Relaxed structures from a DFT study of V on Si's site at the Si core of the basal 90° Shockley partial in SiC (P63mc)

They can include metastable forms and reference structures, such as a clean host or a free molecule. Learned potentials proposed many of the starting structures, and made any amorphous part.

The defect in the dipole's cell (C448Si447V, charge -1, net moment 2 μB), relaxed in r2SCAN:
896
Lattice="19.5527 -20.1928 -1.5565 17.7566 20.1928 1.5522 0 0 12.3107" pbc="T T T"
Si 8.976 -2.386 -0.185
C 8.891 -5.505 -0.063
C 17.581 -17.966 -0.013
Si 19.37 -17.342 -0.009
C 19.455 -15.449 -0.01
Si 15.936 -14.799 -0.011
Si 21.243 -14.822 -0.012
C 15.969 -12.907 -0.011
C 21.283 -12.92 -0.013
Si 14.204 -12.279 -0.011
Si 19.511 -12.287 -0.012
Si 24.853 -12.304 -0.021
C 14.204 -10.404 -0.012
C 19.52 -10.396 -0.012
C 24.866 -10.394 -0.016
Si 12.428 -9.793 -0.014
Si 17.742 -9.766 -0.011
Si 23.085 -9.75 -0.013
Si 28.434 -9.752 -0.018
C 12.411 -7.918 -0.019
C 17.719 -7.873 -0.01
C 23.076 -7.842 -0.01
C 28.446 -7.825 -0.012
Si 8.884 -7.354 -0.035
Si 14.171 -7.284 -0.012
Si 19.489 -7.239 -0.01
Si 24.86 -7.186 -0.011
Si 30.243 -7.207 -0.015
C 14.129 -5.407 -0.009
C 19.433 -5.35 -0.008
C 24.826 -5.282 -0.006
C 30.28 -5.306 -0.014
Si 10.645 -4.888 -0.019
Si 5.412 -4.812 -0.021
Si 15.873 -4.749 -0.006
Si 21.2 -4.702 -0.009
Si 32.096 -4.692 -0.008
Si 26.612 -4.579 0.037
C 10.653 -3.056 -0.009
C 5.495 -2.925 -0.019
C 15.771 -2.858 0.001
C 21.078 -2.808 -0.011
C 32.216 -2.791 0.001
Si 13.988 -2.255 0.003
Si 3.795 -2.237 0.01
Si 19.263 -2.197 -0.005
Si 24.644 -2.104 0.021
Si 30.425 -2.134 -0.039
C 13.782 -0.367 0.027
C 19.047 -0.311 -0.002
C 36.018 -0.304 -0.005
C 4.058 -0.344 0.071
Si 5.934 0.245 0.122
Si 11.99 0.229 0.07
C 26.496 -2.683 0.182
Si 27.146 0.538 0.365
Si 9.406 0.205 1.201
C 8.074 -3.028 1.362
Si 25.064 0.539 1.408
C 8.966 2.096 1.412
C 20.234 -17.979 1.533
C 22.12 -15.464 1.529
C 16.806 -15.434 1.527
Si 18.583 -14.809 1.527
Si 23.92 -14.848 1.521
C 13.325 -12.885 1.528
C 18.623 -12.913 1.527
C 23.954 -12.936 1.52
Si 16.855 -12.283 1.527
Si 22.178 -12.292 1.525
C 11.548 -10.413 1.527
C 16.859 -10.399 1.527
C 22.191 -10.392 1.526
C 27.54 -10.405 1.521
Si 9.773 -9.809 1.524
Si 15.083 -9.778 1.527
Si 20.408 -9.76 1.528
Si 25.761 -9.747 1.523
C 9.765 -7.944 1.511
C 15.062 -7.895 1.526
C 20.39 -7.861 1.529
C 25.764 -7.827 1.528
Si 11.53 -7.327 1.526
Si 16.823 -7.257 1.529
Si 22.168 -7.221 1.528
Si 27.552 -7.177 1.531
C 6.259 -5.456 1.515
C 11.509 -5.465 1.529
C 16.77 -5.372 1.532
C 22.115 -5.328 1.531
C 27.561 -5.263 1.543
Si 8.031 -4.877 1.457
Si 13.242 -4.788 1.529
Si 18.525 -4.725 1.532
Si 23.891 -4.664 1.53
Si 29.39 -4.655 1.526
C 2.896 -2.87 1.541
C 13.166 -2.897 1.541
C 18.407 -2.832 1.534
C 23.752 -2.773 1.542
C 29.463 -2.76 1.524
Si 6.376 -2.357 1.526
Si 11.396 -2.311 1.525
Si 16.608 -2.217 1.541
Si 21.93 -2.172 1.537
Si 33.141 -2.178 1.533
C 21.676 -0.289 1.536
C 33.37 -0.283 1.503
Si 19.885 0.329 1.543
Si 35.165 0.334 1.525
Si 29.923 0.383 1.52
C 14.378 2.178 1.55
C 19.717 2.223 1.544
Si 5.182 2.799 1.544
Si 10.751 2.759 1.515
Si 16.15 2.822 1.546
Si 21.462 2.867 1.542
Si 31.854 2.887 1.543
C 5.249 4.699 1.535
C 10.686 4.661 1.53
C 16.065 4.712 1.542
C 21.391 4.753 1.547
C 31.919 4.776 1.543
Si 7.056 5.312 1.508
Si 12.468 5.317 1.539
Si 17.836 5.355 1.543
Si 28.422 5.453 1.549
C 7.077 7.233 1.526
C 12.443 7.227 1.54
C 17.797 7.251 1.543
C 23.116 7.287 1.549
C 28.424 7.32 1.543
Si 10.654 7.857 1.537
Si 16.013 7.87 1.543
Si 21.34 7.888 1.545
Si 26.649 7.913 1.549
C 10.659 9.773 1.541
C 16.008 9.764 1.543
C 21.329 9.767 1.543
C 26.644 9.776 1.539
Si 14.231 10.402 1.543
Si 19.558 10.397 1.543
Si 24.868 10.382 1.54
C 14.256 12.306 1.546
C 19.574 12.287 1.544
C 24.867 12.251 1.535
Si 16.043 12.929 1.546
Si 21.349 12.899 1.542
C 16.104 14.823 1.549
C 21.393 14.781 1.543
Si 17.898 15.45 1.549
Si 27.651 -2.091 1.605
C 11.154 -0.421 1.592
C 1.35 -0.316 1.551
C 16.386 -0.331 1.559
Si 3.155 0.304 1.567
Si 14.567 0.284 1.583
C 3.355 2.196 1.551
C 30.081 2.282 1.558
C 24.901 2.395 1.553
Si 26.656 2.992 1.606
C 26.659 4.85 1.577
Si 23.143 5.407 1.554
C 18.017 17.346 1.556
Si 16.268 17.993 1.553
C 28.15 -0.235 1.735
C 6.747 -0.522 1.758
C 8.279 -0.526 2.472
Si 8.81 -2.357 2.905
Si 8.884 -7.341 3.045
C 8.88 -5.48 3.02
Si 10.619 -4.832 3.049
Si 24.678 -2.118 3.043
C 30.821 -0.252 3.015
C 24.399 -0.233 3.006
Si 7.941 2.721 2.971
C 7.954 4.644 3.025
C 17.576 -17.965 3.066
Si 19.366 -17.341 3.069
C 19.452 -15.448 3.067
Si 15.947 -14.785 3.067
Si 21.24 -14.821 3.066
C 15.976 -12.899 3.067
C 21.282 -12.919 3.064
Si 14.207 -12.281 3.069
Si 19.51 -12.287 3.066
Si 24.855 -12.307 3.057
C 14.206 -10.406 3.067
C 19.519 -10.396 3.067
C 24.867 -10.396 3.062
Si 12.431 -9.798 3.065
Si 17.741 -9.767 3.067
Si 23.085 -9.752 3.065
Si 28.434 -9.755 3.062
C 12.417 -7.928 3.06
C 17.718 -7.875 3.068
C 23.077 -7.842 3.067
C 28.445 -7.829 3.071
Si 14.173 -7.286 3.063
Si 19.488 -7.241 3.068
Si 24.861 -7.191 3.066
Si 30.238 -7.204 3.073
C 14.132 -5.408 3.064
C 19.431 -5.352 3.071
C 24.832 -5.283 3.067
C 30.269 -5.29 3.081
Si 5.413 -4.818 3.065
Si 15.873 -4.747 3.07
Si 21.197 -4.705 3.07
Si 32.094 -4.698 3.072
Si 26.627 -4.612 3.073
C 5.501 -2.94 3.072
C 10.576 -2.937 3.056
C 15.766 -2.854 3.077
C 21.068 -2.814 3.074
C 32.194 -2.804 3.077
C 26.573 -2.685 3.093
Si 3.791 -2.247 3.08
Si 13.978 -2.248 3.085
Si 19.257 -2.199 3.076
Si 30.416 -2.117 3.063
C 13.696 -0.366 3.14
C 3.977 -0.348 3.11
C 19.036 -0.314 3.075
C 36.008 -0.302 3.076
Si 5.768 0.242 3.146
Si 0.507 0.321 3.094
Si 17.241 0.311 3.087
Si 22.547 0.36 3.051
Si 32.564 0.356 3.052
C 6.069 2.133 3.067
C 11.66 2.12 3.086
C 17.065 2.205 3.083
C 22.347 2.249 3.083
C 32.71 2.253 3.077
Si 2.488 2.832 3.092
Si 13.451 2.783 3.089
Si 18.82 2.844 3.08
Si 24.065 2.932 3.103
Si 34.483 2.868 3.077
Si 29.274 2.992 3.093
C 13.375 4.681 3.08
C 18.737 4.732 3.082
C 24.025 4.805 3.103
C 29.298 4.848 3.084
Si 9.758 5.282 3.064
Si 15.155 5.335 3.082
Si 20.497 5.375 3.084
Si 25.779 5.445 3.11
Si 31.067 5.431 3.082
C 9.758 7.209 3.074
C 15.122 7.238 3.081
C 20.461 7.264 3.083
C 25.767 7.313 3.093
Si 7.978 7.868 3.068
Si 13.333 7.861 3.081
Si 18.682 7.879 3.082
Si 23.992 7.904 3.087
Si 29.309 7.915 3.083
C 13.334 9.765 3.082
C 18.673 9.765 3.082
C 23.983 9.772 3.08
Si 11.555 10.419 3.081
Si 16.9 10.399 3.082
Si 22.212 10.391 3.081
C 11.575 12.337 3.086
C 16.923 12.296 3.084
C 22.219 12.271 3.08
Si 13.371 12.949 3.085
Si 18.702 12.918 3.084
Si 23.992 12.868 3.074
C 13.425 14.846 3.088
C 18.76 14.808 3.086
Si 20.543 15.428 3.084
Si 15.231 15.466 3.089
C 15.351 17.363 3.095
Si 18.919 17.979 3.095
Si 11.819 0.22 3.187
C 27.522 2.378 3.152
Si 27.872 0.563 3.441
Si 8.34 0.214 4.293
C 8.06 -3.007 4.496
Si 29.968 0.533 4.474
C 8.795 2.083 4.502
C 20.232 -17.978 4.607
Si 22.037 -17.358 4.61
C 22.119 -15.463 4.603
C 16.803 -15.436 4.606
Si 18.582 -14.81 4.607
Si 23.919 -14.846 4.596
C 13.321 -12.892 4.607
C 18.622 -12.914 4.606
C 23.953 -12.936 4.596
Si 16.855 -12.283 4.607
Si 22.178 -12.292 4.602
C 11.549 -10.413 4.604
C 16.859 -10.399 4.607
C 22.191 -10.392 4.604
C 27.539 -10.408 4.598
Si 9.773 -9.81 4.599
Si 15.083 -9.777 4.605
Si 20.409 -9.759 4.605
Si 25.761 -9.748 4.602
C 9.766 -7.946 4.584
C 15.061 -7.893 4.604
C 20.392 -7.859 4.607
C 25.762 -7.826 4.606
Si 11.528 -7.325 4.59
Si 16.823 -7.257 4.606
Si 22.171 -7.219 4.607
Si 27.548 -7.174 4.611
C 6.26 -5.462 4.597
C 11.507 -5.459 4.582
C 16.769 -5.372 4.609
C 22.123 -5.323 4.608
C 27.538 -5.245 4.622
Si 8.023 -4.868 4.556
Si 13.248 -4.799 4.603
Si 18.523 -4.726 4.61
Si 23.904 -4.663 4.606
Si 29.343 -4.604 4.606
C 2.9 -2.865 4.621
C 13.181 -2.919 4.613
C 18.402 -2.834 4.613
C 23.802 -2.762 4.599
C 29.345 -2.633 4.603
Si 11.415 -2.364 4.626
Si 6.38 -2.298 4.608
Si 16.607 -2.217 4.617
Si 21.945 -2.172 4.603
Si 33.134 -2.178 4.608
C 1.366 -0.316 4.641
C 16.398 -0.331 4.624
C 21.684 -0.291 4.582
C 33.365 -0.284 4.607
Si 14.592 0.287 4.64
Si 19.886 0.328 4.603
Si 35.161 0.335 4.617
Si 25.114 0.387 4.602
C 3.369 2.19 4.634
C 14.394 2.18 4.623
C 19.714 2.221 4.618
C 24.952 2.288 4.634
C 30.139 2.387 4.623
Si 10.682 2.686 4.598
Si 5.202 2.785 4.627
Si 16.158 2.825 4.621
Si 21.458 2.865 4.619
Si 31.888 2.931 4.619
C 10.653 4.62 4.609
C 5.256 4.689 4.615
C 16.069 4.714 4.62
C 21.389 4.753 4.622
C 31.939 4.806 4.619
Si 7.063 5.298 4.587
Si 12.451 5.297 4.616
Si 17.838 5.357 4.62
Si 23.137 5.418 4.629
Si 28.423 5.442 4.633
C 7.08 7.224 4.603
C 12.435 7.215 4.617
C 17.798 7.252 4.621
C 23.112 7.293 4.625
C 28.424 7.313 4.624
Si 10.652 7.856 4.614
Si 16.014 7.87 4.62
Si 21.338 7.891 4.623
Si 26.65 7.912 4.628
C 10.658 9.772 4.618
C 16.009 9.764 4.62
C 21.328 9.768 4.62
C 26.644 9.774 4.617
Si 14.231 10.404 4.62
Si 19.558 10.397 4.621
Si 24.869 10.384 4.618
C 14.257 12.308 4.623
C 19.574 12.286 4.622
C 24.868 12.255 4.612
Si 16.045 12.929 4.623
Si 21.349 12.898 4.62
C 16.105 14.823 4.626
C 21.393 14.779 4.621
Si 17.898 15.451 4.627
C 18.017 17.349 4.634
Si 16.266 17.993 4.632
Si 27.379 -2.062 4.672
C 6.596 -0.402 4.687
Si 3.183 0.299 4.667
Si 26.665 2.97 4.679
C 26.659 4.834 4.651
C 11.024 -0.534 4.836
C 26.89 -0.228 4.8
C 9.482 -0.554 5.513
Si 8.976 -2.386 5.971
C 17.581 -17.966 6.142
Si 19.37 -17.342 6.146
C 19.455 -15.449 6.145
Si 15.936 -14.799 6.145
Si 21.243 -14.822 6.144
C 15.969 -12.907 6.144
C 21.283 -12.92 6.142
Si 14.204 -12.279 6.145
Si 19.511 -12.288 6.143
Si 24.853 -12.305 6.135
C 14.204 -10.404 6.143
C 19.52 -10.396 6.144
C 24.866 -10.396 6.14
Si 12.428 -9.793 6.142
Si 17.742 -9.766 6.144
Si 23.084 -9.751 6.143
Si 28.434 -9.757 6.138
C 12.411 -7.918 6.137
C 17.719 -7.874 6.145
C 23.076 -7.842 6.145
C 28.446 -7.833 6.144
Si 8.884 -7.354 6.121
Si 14.17 -7.284 6.143
Si 19.489 -7.24 6.146
Si 24.86 -7.191 6.147
Si 30.239 -7.206 6.136
C 8.891 -5.505 6.092
C 14.128 -5.407 6.147
C 19.433 -5.351 6.147
C 30.268 -5.292 6.131
Si 10.645 -4.888 6.136
Si 5.412 -4.812 6.134
Si 15.873 -4.749 6.149
Si 21.199 -4.704 6.146
Si 32.088 -4.691 6.141
C 10.653 -3.056 6.146
C 5.496 -2.926 6.136
C 21.074 -2.81 6.142
C 32.176 -2.787 6.137
Si 19.26 -2.198 6.149
Si 30.379 -2.114 6.129
C 24.228 -0.258 6.106
C 36.018 -0.304 6.149
C 30.644 -0.22 6.082
Si 22.485 0.351 6.131
Si 32.496 0.366 6.126
C 11.686 2.121 6.141
Si 7.952 2.725 6.09
C 7.957 4.647 6.125
Si 9.758 5.285 6.144
Si 7.978 7.867 6.145
C 24.829 -5.282 6.152
Si 26.624 -4.614 6.183
C 15.77 -2.858 6.157
C 26.566 -2.685 6.228
Si 13.987 -2.255 6.159
Si 3.796 -2.237 6.166
Si 24.639 -2.116 6.169
C 13.781 -0.367 6.183
C 4.059 -0.344 6.226
C 19.046 -0.312 6.153
Si 11.989 0.229 6.226
Si 0.503 0.323 6.167
Si 17.236 0.311 6.166
C 6.099 2.142 6.183
C 17.062 2.204 6.162
C 22.34 2.248 6.153
C 32.698 2.254 6.156
C 27.509 2.353 6.231
Si 13.463 2.795 6.153
Si 18.82 2.841 6.159
Si 24.061 2.935 6.157
Si 29.264 2.939 6.179
Si 34.479 2.865 6.159
C 13.38 4.688 6.155
C 18.737 4.73 6.16
C 24.023 4.806 6.16
C 29.291 4.816 6.17
Si 15.158 5.339 6.157
Si 20.497 5.373 6.161
Si 25.78 5.441 6.183
Si 31.06 5.42 6.161
C 9.758 7.211 6.151
C 15.123 7.24 6.158
C 20.461 7.263 6.161
C 25.767 7.31 6.168
Si 13.334 7.86 6.155
Si 18.682 7.878 6.16
Si 23.993 7.903 6.164
Si 29.309 7.916 6.161
C 13.335 9.763 6.157
C 18.673 9.765 6.16
C 23.984 9.771 6.157
Si 11.556 10.415 6.157
Si 16.9 10.398 6.16
Si 22.212 10.39 6.159
C 11.579 12.33 6.16
C 16.923 12.296 6.161
C 22.219 12.27 6.158
Si 13.373 12.947 6.162
Si 18.703 12.918 6.161
Si 23.993 12.865 6.153
C 13.426 14.845 6.165
C 18.761 14.808 6.163
Si 20.545 15.43 6.163
Si 15.231 15.465 6.165
C 15.345 17.363 6.168
Si 18.923 17.98 6.174
Si 5.934 0.245 6.277
Si 27.164 0.533 6.534
Si 9.405 0.205 7.357
C 8.074 -3.028 7.518
Si 8.031 -4.877 7.613
Si 25.069 0.537 7.567
C 8.966 2.096 7.568
C 20.234 -17.98 7.688
C 22.12 -15.465 7.684
C 16.805 -15.435 7.683
Si 18.583 -14.809 7.683
Si 23.92 -14.848 7.677
C 13.324 -12.887 7.684
C 18.622 -12.913 7.682
C 23.954 -12.936 7.676
Si 16.855 -12.284 7.682
Si 22.178 -12.293 7.68
C 11.548 -10.413 7.682
C 16.859 -10.4 7.682
C 22.191 -10.393 7.682
C 27.541 -10.406 7.677
Si 9.772 -9.81 7.679
Si 15.083 -9.779 7.682
Si 20.408 -9.76 7.683
Si 25.761 -9.748 7.679
C 9.765 -7.944 7.667
C 15.062 -7.895 7.681
C 20.39 -7.861 7.684
C 25.763 -7.829 7.684
Si 11.529 -7.327 7.681
Si 16.823 -7.257 7.684
Si 22.167 -7.222 7.685
Si 27.553 -7.182 7.688
C 6.259 -5.456 7.671
C 11.509 -5.465 7.684
C 16.77 -5.372 7.687
C 22.114 -5.329 7.686
C 27.562 -5.272 7.696
Si 13.242 -4.788 7.685
Si 18.525 -4.725 7.687
Si 23.89 -4.668 7.69
Si 29.391 -4.659 7.688
C 2.896 -2.87 7.696
C 13.166 -2.897 7.697
C 18.407 -2.832 7.69
C 23.752 -2.776 7.684
C 29.467 -2.765 7.689
Si 6.376 -2.357 7.681
Si 11.396 -2.311 7.681
Si 16.608 -2.217 7.697
Si 21.93 -2.174 7.685
Si 33.142 -2.178 7.674
C 11.154 -0.421 7.747
C 1.35 -0.316 7.706
C 16.386 -0.331 7.714
C 21.679 -0.29 7.684
C 33.368 -0.283 7.655
Si 3.155 0.304 7.723
Si 14.567 0.285 7.738
Si 19.887 0.329 7.695
Si 35.164 0.335 7.679
Si 29.92 0.382 7.688
C 3.355 2.196 7.706
C 14.378 2.178 7.705
C 19.717 2.222 7.697
C 30.081 2.281 7.716
C 24.903 2.392 7.71
Si 5.182 2.799 7.699
Si 10.751 2.758 7.67
Si 16.15 2.821 7.701
Si 21.463 2.866 7.695
Si 31.853 2.887 7.701
C 5.249 4.699 7.69
C 10.686 4.66 7.686
C 16.065 4.712 7.698
C 21.391 4.752 7.7
C 26.661 4.846 7.731
C 31.919 4.776 7.699
Si 7.056 5.311 7.663
Si 12.468 5.316 7.694
Si 17.836 5.355 7.698
Si 23.143 5.407 7.706
Si 28.423 5.452 7.706
C 7.077 7.232 7.681
C 12.443 7.226 7.695
C 17.797 7.251 7.698
C 23.116 7.286 7.702
C 28.424 7.319 7.699
Si 10.654 7.856 7.692
Si 16.013 7.87 7.698
Si 21.34 7.888 7.7
Si 26.65 7.913 7.705
C 10.659 9.77 7.695
C 16.009 9.763 7.698
C 21.329 9.767 7.698
C 26.644 9.776 7.694
Si 14.231 10.401 7.697
Si 19.559 10.396 7.699
Si 24.868 10.382 7.696
C 14.258 12.305 7.699
C 19.575 12.287 7.699
C 24.867 12.251 7.69
Si 16.044 12.928 7.7
Si 21.35 12.899 7.697
C 16.106 14.821 7.701
C 21.394 14.781 7.698
Si 17.899 15.449 7.703
C 18.018 17.346 7.708
Si 16.269 17.993 7.704
Si 27.655 -2.102 7.759
Si 26.659 2.987 7.763
C 6.747 -0.522 7.913
C 28.15 -0.244 7.897
C 8.279 -0.527 8.627
C 26.505 -2.716 9.133
Si 8.81 -2.357 9.061
Si 7.941 2.721 9.127
C 17.576 -17.966 9.221
Si 19.366 -17.342 9.225
C 19.452 -15.448 9.222
Si 15.946 -14.787 9.223
Si 21.24 -14.821 9.221
C 15.975 -12.9 9.223
C 21.282 -12.919 9.219
Si 14.206 -12.281 9.224
Si 19.51 -12.288 9.221
Si 24.855 -12.306 9.213
C 14.206 -10.407 9.222
C 19.519 -10.396 9.222
C 24.868 -10.395 9.219
Si 12.431 -9.798 9.22
Si 17.741 -9.767 9.222
Si 23.084 -9.752 9.221
Si 28.433 -9.753 9.22
C 12.418 -7.928 9.215
C 17.718 -7.875 9.223
C 23.075 -7.845 9.223
C 28.446 -7.826 9.228
Si 8.883 -7.341 9.201
Si 14.173 -7.285 9.219
Si 19.488 -7.24 9.224
Si 24.858 -7.192 9.223
Si 30.243 -7.209 9.224
C 8.88 -5.48 9.175
C 14.132 -5.408 9.22
C 19.431 -5.352 9.226
C 24.824 -5.293 9.224
C 30.283 -5.309 9.226
Si 5.412 -4.818 9.22
Si 10.619 -4.832 9.205
Si 15.873 -4.747 9.226
Si 21.198 -4.705 9.225
Si 32.104 -4.701 9.222
Si 26.612 -4.598 9.214
C 5.5 -2.94 9.228
C 10.576 -2.937 9.211
C 15.767 -2.854 9.233
C 21.073 -2.813 9.226
C 32.238 -2.81 9.212
Si 3.79 -2.247 9.235
Si 13.978 -2.248 9.241
Si 19.261 -2.198 9.23
Si 24.683 -2.116 9.191
Si 30.466 -2.141 9.228
C 19.038 -0.314 9.228
C 30.823 -0.261 9.173
C 36.008 -0.303 9.23
C 24.386 -0.227 9.157
Si 0.507 0.321 9.248
Si 17.243 0.311 9.241
Si 22.544 0.361 9.203
Si 32.562 0.354 9.209
C 6.069 2.133 9.222
C 11.66 2.12 9.241
C 17.065 2.205 9.237
C 22.342 2.251 9.236
C 32.71 2.251 9.233
Si 2.488 2.832 9.248
Si 13.451 2.783 9.245
Si 18.821 2.844 9.234
Si 34.483 2.867 9.233
C 7.954 4.644 9.181
C 13.375 4.681 9.236
C 18.737 4.731 9.236
C 29.297 4.844 9.24
Si 9.758 5.282 9.22
Si 15.156 5.335 9.237
Si 20.498 5.375 9.238
Si 31.066 5.429 9.239
C 9.758 7.209 9.229
C 15.122 7.238 9.237
C 20.461 7.264 9.238
C 25.767 7.312 9.247
Si 7.978 7.868 9.224
Si 13.333 7.86 9.236
Si 18.682 7.878 9.237
Si 23.992 7.904 9.242
Si 29.309 7.914 9.239
C 13.334 9.765 9.237
C 18.673 9.765 9.237
C 23.983 9.771 9.235
Si 11.555 10.418 9.234
Si 16.9 10.399 9.237
Si 22.212 10.391 9.236
C 11.576 12.336 9.235
C 16.923 12.296 9.239
C 22.219 12.271 9.235
Si 13.372 12.948 9.235
Si 18.702 12.918 9.239
Si 23.992 12.868 9.229
C 13.425 14.845 9.234
C 18.76 14.808 9.241
Si 20.543 15.428 9.239
Si 15.232 15.466 9.238
C 15.352 17.363 9.236
Si 18.919 17.979 9.249
C 13.696 -0.366 9.295
C 3.976 -0.349 9.265
Si 5.768 0.242 9.301
Si 11.819 0.22 9.342
C 27.522 2.371 9.305
Si 24.059 2.938 9.257
Si 29.269 2.985 9.252
C 24.022 4.81 9.254
Si 25.779 5.443 9.265
Si 27.842 0.537 9.625
Si 8.34 0.215 10.448
Si 29.956 0.51 10.633
C 9.766 -7.946 10.74
Si 11.528 -7.325 10.745
C 11.507 -5.459 10.737
Si 8.023 -4.868 10.711
C 8.06 -3.007 10.651
C 29.548 -2.718 10.747
C 21.681 -0.289 10.736
C 8.795 2.083 10.658
Si 7.063 5.298 10.743
C 20.232 -17.978 10.762
Si 22.037 -17.358 10.766
C 22.119 -15.463 10.758
C 16.804 -15.437 10.762
Si 18.582 -14.811 10.762
Si 23.919 -14.846 10.752
C 13.321 -12.892 10.763
C 18.622 -12.914 10.761
C 23.953 -12.936 10.752
Si 16.855 -12.283 10.762
Si 22.178 -12.292 10.757
C 11.549 -10.413 10.759
C 16.859 -10.399 10.762
C 22.191 -10.393 10.76
C 27.54 -10.407 10.754
Si 9.773 -9.811 10.754
Si 15.083 -9.777 10.76
Si 20.409 -9.759 10.761
Si 25.763 -9.744 10.757
C 15.061 -7.892 10.76
C 20.392 -7.859 10.762
C 25.765 -7.821 10.762
Si 16.823 -7.257 10.762
Si 22.17 -7.218 10.762
Si 27.55 -7.152 10.767
C 6.26 -5.462 10.752
C 16.769 -5.372 10.764
C 22.122 -5.322 10.763
C 27.548 -5.207 10.776
Si 13.248 -4.799 10.759
Si 18.525 -4.725 10.765
Si 23.904 -4.659 10.761
Si 29.392 -4.602 10.759
C 2.898 -2.865 10.776
C 13.181 -2.919 10.768
C 18.406 -2.833 10.768
C 23.803 -2.758 10.755
Si 11.415 -2.364 10.781
Si 6.379 -2.298 10.764
Si 16.609 -2.217 10.772
Si 21.951 -2.17 10.759
Si 33.148 -2.182 10.763
V 27.477 -2.106 10.818
C 6.596 -0.402 10.843
C 1.365 -0.316 10.796
C 16.4 -0.331 10.779
C 33.37 -0.286 10.762
Si 3.182 0.299 10.822
Si 14.593 0.287 10.796
Si 19.886 0.328 10.757
Si 35.162 0.334 10.772
Si 25.083 0.413 10.762
C 3.369 2.19 10.79
C 14.394 2.18 10.778
C 19.712 2.222 10.772
C 24.93 2.311 10.789
C 30.133 2.373 10.78
Si 10.682 2.686 10.754
Si 5.202 2.784 10.783
Si 16.158 2.825 10.776
Si 21.455 2.867 10.773
Si 31.883 2.925 10.774
Si 26.658 2.963 10.833
C 10.653 4.62 10.765
C 5.256 4.689 10.77
C 16.069 4.714 10.775
C 21.388 4.754 10.777
C 26.657 4.832 10.806
C 31.937 4.801 10.775
Si 12.451 5.297 10.771
Si 17.838 5.357 10.776
Si 23.136 5.42 10.784
Si 28.421 5.441 10.788
C 7.08 7.225 10.759
C 12.435 7.216 10.773
C 17.799 7.252 10.776
C 23.112 7.294 10.78
C 28.424 7.313 10.779
Si 10.652 7.858 10.769
Si 16.014 7.87 10.775
Si 21.338 7.891 10.778
Si 26.65 7.912 10.783
C 10.659 9.773 10.772
C 16.009 9.764 10.776
C 21.327 9.769 10.775
C 26.643 9.774 10.772
Si 14.231 10.404 10.775
Si 19.557 10.397 10.776
Si 24.869 10.384 10.773
C 14.256 12.309 10.776
C 19.574 12.287 10.777
C 24.868 12.255 10.767
Si 16.044 12.93 10.777
Si 21.348 12.898 10.775
C 16.104 14.824 10.779
C 21.393 14.779 10.776
Si 17.898 15.451 10.78
C 18.016 17.349 10.786
Si 16.265 17.993 10.782
C 11.024 -0.534 10.991
C 26.808 -0.161 10.97
C 9.482 -0.554 11.668
C 30.655 -0.23 12.238
Si 7.952 2.725 12.245
C 24.207 -0.248 12.269
Si 0.503 0.323 12.323
Si 17.237 0.311 12.322
Si 22.474 0.355 12.29
Si 32.498 0.362 12.28
C 6.099 2.142 12.338
C 11.687 2.121 12.297
C 17.062 2.204 12.318
C 22.332 2.253 12.31
C 32.699 2.251 12.311
Si 13.463 2.795 12.308
Si 18.821 2.841 12.315
Si 24.053 2.943 12.313
Si 29.26 2.939 12.333
Si 34.479 2.864 12.313
C 7.957 4.647 12.28
C 13.38 4.688 12.311
C 18.737 4.73 12.315
C 24.02 4.812 12.318
C 29.291 4.816 12.325
Si 9.758 5.286 12.299
Si 15.159 5.339 12.312
Si 20.498 5.374 12.317
Si 25.779 5.441 12.338
Si 31.06 5.419 12.315
C 9.759 7.212 12.307
C 15.123 7.24 12.313
C 20.461 7.264 12.317
C 25.767 7.31 12.324
Si 7.978 7.868 12.301
Si 13.334 7.86 12.31
Si 18.682 7.878 12.316
Si 23.992 7.903 12.319
Si 29.309 7.916 12.315
C 13.336 9.763 12.312
C 18.673 9.766 12.315
C 23.983 9.771 12.313
Si 11.557 10.415 12.313
Si 16.899 10.399 12.315
Si 22.212 10.39 12.314
C 11.58 12.328 12.316
C 16.922 12.297 12.316
C 22.219 12.27 12.313
Si 13.373 12.948 12.318
Si 18.702 12.919 12.316
Si 23.993 12.865 12.308
C 13.429 14.844 12.321
C 18.759 14.809 12.319
Si 20.543 15.431 12.318
Si 15.233 15.465 12.32
C 15.356 17.362 12.324
Si 18.92 17.98 12.33
C 27.506 2.364 12.393
